Relaxed structures: Fm-3m Au(110) on P4mm PbTiO3(210)

3 cells of Au(110) on 1 of PbTiO3(210), with [001] along [001]; the film is strained by +0.5% and −0.1% in the plane and −0.2% along its normal. The learned potential PET-MAD placed the film on the substrate, for up to three pairs of terminations. DFT then relaxed up to 6 Å on each side of the interface, with the rest of the substrate held and the rest of the film rigid, and the same atoms of each slab alone.

The interface (Au24O33Pb11Ti11), relaxed in r2SCAN+rVV10:
79
Lattice="4.1329 0 0 0 8.7102 0 0 0 44.8" pbc="T T F"
O 2.487 1.316 7.173
Pb 0.225 5.2 7.579
O 0.367 2.899 8.219
O 2.536 7.063 8.183
Ti 2.187 2.605 8.338
Pb 3.989 0.124 8.367
O 2.481 4.507 8.685
O 0.429 6.029 9.757
Ti 2.269 6.264 9.793
O 2.516 1.748 9.922
O 2.512 7.815 10.827
Pb 0.052 3.524 10.906
Ti 2.203 0.833 11.63
O 2.556 5.167 11.594
O 0.447 0.874 11.674
O 2.542 2.613 12.495
Pb 0.016 6.968 12.495
O 2.542 0 13.366
O 0.443 4.355 13.366
Ti 2.231 4.355 13.366
Pb 0.016 1.742 14.237
O 2.542 6.097 14.237
O 2.542 3.484 15.108
O 0.443 7.839 15.108
Ti 2.231 7.839 15.108
O 2.542 0.871 15.979
Pb 0.016 5.226 15.979
O 0.443 2.613 16.85
Ti 2.231 2.613 16.85
O 2.542 6.968 16.85
Pb 0.016 0 17.721
O 2.542 4.355 17.721
O 2.542 1.742 18.592
O 0.443 6.097 18.592
Ti 2.231 6.097 18.592
Pb 0.016 3.484 19.463
O 2.542 7.839 19.463
O 0.443 0.871 20.334
Ti 2.231 0.871 20.334
O 2.542 5.226 20.334
O 2.543 2.621 21.242
Pb 0.014 6.992 21.228
O 2.547 0.022 22.057
O 0.454 4.374 22.111
Ti 2.227 4.388 22.059
Pb 0.043 1.626 22.883
O 2.569 6.108 22.893
O 0.426 7.782 23.748
O 2.51 3.62 23.907
Ti 2.215 7.797 23.902
O 2.462 0.878 24.632
Pb 0.076 5.391 24.69
Ti 2.168 2.514 25.325
O 2.446 6.805 25.442
O 0.422 2.662 25.505
Au 2.869 3.975 27.627
Au 2.872 6.926 27.569
Au 2.887 1.114 27.688
Au 0.804 5.447 28.891
Au 0.81 8.36 28.916
Au 0.828 2.561 28.957
Au 2.896 6.918 30.348
Au 2.899 1.106 30.483
Au 2.898 4.03 30.46
Au 0.825 2.576 31.86
Au 0.836 5.492 31.85
Au 0.836 8.357 31.864
Au 2.892 1.121 33.339
Au 2.892 4.025 33.339
Au 2.892 6.928 33.339
Au 0.824 2.573 34.747
Au 0.824 5.477 34.747
Au 0.824 8.38 34.747
Au 2.892 1.118 36.333
Au 2.892 4.021 36.333
Au 2.892 6.925 36.333
Au 0.828 2.568 37.581
Au 0.828 5.472 37.581
Au 0.828 8.375 37.581

The strained slab of Fm-3m Au(110) alone (Au24), relaxed in r2SCAN+rVV10:
24
Lattice="4.1329 0 0 0 8.7102 0 0 0 23.04" pbc="T T F"
Au 2.846 1.146 6.563
Au 2.846 4.049 6.563
Au 2.846 6.953 6.563
Au 0.779 2.597 7.809
Au 0.779 5.501 7.809
Au 0.779 8.404 7.809
Au 2.845 1.145 9.366
Au 2.845 4.049 9.366
Au 2.845 6.952 9.366
Au 0.778 2.597 10.768
Au 0.778 5.501 10.768
Au 0.778 8.404 10.768
Au 2.844 1.145 12.262
Au 2.844 4.049 12.262
Au 2.844 6.952 12.262
Au 0.776 2.597 13.67
Au 0.776 5.501 13.67
Au 0.776 8.404 13.67
Au 2.844 1.142 15.256
Au 2.844 4.045 15.256
Au 2.844 6.949 15.256
Au 0.78 2.593 16.504
Au 0.78 5.496 16.504
Au 0.78 8.399 16.504

The interface (Au24O33Pb11Ti11), relaxed in r2SCAN+rVV10:
79
Lattice="4.1329 0 0 0 8.7102 0 0 0 44.8" pbc="T T F"
O 0.549 2.516 7.129
O 2.388 7.176 7.521
Ti 2.258 2.722 7.586
Pb 0.102 8.415 8.173
O 2.443 4.346 8.26
O 2.506 1.66 9.007
Ti 2.212 6.16 8.965
O 0.398 6.185 9.165
Pb 0.036 3.622 10.117
O 2.563 7.834 10.06
O 0.466 0.871 10.822
Ti 2.231 0.823 10.863
O 2.557 5.187 10.881
O 2.568 2.607 11.698
Pb 0.001 6.95 11.69
O 2.542 0 12.601
O 0.443 4.355 12.601
Ti 2.231 4.355 12.601
Pb 0.016 1.742 13.472
O 2.542 6.097 13.472
O 2.542 3.484 14.343
O 0.443 7.839 14.343
Ti 2.231 7.839 14.343
O 2.542 0.871 15.214
Pb 0.016 5.226 15.214
O 0.443 2.613 16.085
Ti 2.231 2.613 16.085
O 2.542 6.968 16.085
Pb 0.016 0 16.956
O 2.542 4.355 16.956
O 2.542 1.742 17.827
O 0.443 6.097 17.827
Ti 2.231 6.097 17.827
Pb 0.016 3.484 18.698
O 2.542 7.839 18.698
O 0.443 0.871 19.569
Ti 2.231 0.871 19.569
O 2.542 5.226 19.569
O 2.544 2.615 20.422
Pb 0 6.97 20.47
O 2.554 0.009 21.316
O 0.448 4.352 21.287
Ti 2.209 4.378 21.288
Pb 0.018 1.699 22.106
O 2.561 6.071 22.206
O 2.502 3.432 23.004
Ti 2.246 7.773 23.11
O 0.448 7.854 23.09
O 2.552 0.824 23.988
Pb 4.013 5.274 24.226
Ti 2.176 2.634 24.624
O 0.394 2.416 24.792
O 2.58 7.016 24.802
Pb 0.094 0.041 25.508
O 2.461 4.192 25.559
Au 2.314 1.209 27.527
Au 2.282 7.059 27.56
Au 2.295 4.114 27.654
Au 0.234 2.643 28.912
Au 0.224 5.609 28.866
Au 0.225 8.485 28.941
Au 2.277 1.242 30.399
Au 2.271 4.152 30.365
Au 2.276 7.033 30.391
Au 0.198 2.708 31.82
Au 0.198 5.6 31.815
Au 0.203 8.507 31.827
Au 2.259 1.257 33.278
Au 2.259 4.16 33.278
Au 2.259 7.064 33.278
Au 0.191 2.709 34.685
Au 0.191 5.612 34.685
Au 0.191 8.515 34.685
Au 2.259 1.253 36.271
Au 2.259 4.157 36.271
Au 2.259 7.06 36.271
Au 0.195 2.704 37.52
Au 0.195 5.607 37.52
Au 0.195 8.511 37.52
